Relaxed structures from a DFT study of the gas-phase oxidative addition RhCl(PF3)2 + SiH4 → RhH(SiH3)Cl(PF3)2

They can include metastable forms and fragments. Learned potentials proposed many of the starting structures.

A free molecule (1 Cl, 6 F, 4 H, 2 P, 1 Rh and 1 Si atoms, singlet), relaxed in ωB97X-D3(BJ):
15
pbc="F F F"
Rh -0.008 -0.474 0.394
Cl 1.385 -2.331 0.594
F -1.756 -3.049 -0.488
P -1.247 -1.685 -1.006
F -0.584 -2.119 -2.335
F -2.58 -1.114 -1.562
F 2.748 0.972 1.286
P 1.334 0.61 1.8
F 0.907 1.99 2.367
F 1.693 -0.102 3.124
H -1.167 0.55 0.637
Si -0.201 1.39 -0.942
H -1.478 1.53 -1.686
H 0.887 1.158 -1.935
H 0.068 2.675 -0.249

An intermediate (1 Cl, 6 F, 4 H, 2 P, 1 Rh and 1 Si atoms, singlet), relaxed in ωB97X-D3(BJ):
15
pbc="F F F"
Rh 0.519 -0.595 -0.239
Cl 1.037 -2.36 1.16
F -1.638 -3.022 -0.842
P -1.503 -1.556 -0.36
F -2.625 -0.906 -1.228
F -2.257 -1.643 0.987
F -0.465 0.84 -2.911
P 0.044 1.097 -1.461
F -1.081 2.062 -0.987
F 1.144 2.147 -1.773
Si 1.195 0.747 1.579
H -0.011 0.55 2.421
H 2.402 0.385 2.352
H 1.273 2.181 1.196
H 1.967 0.072 0.105
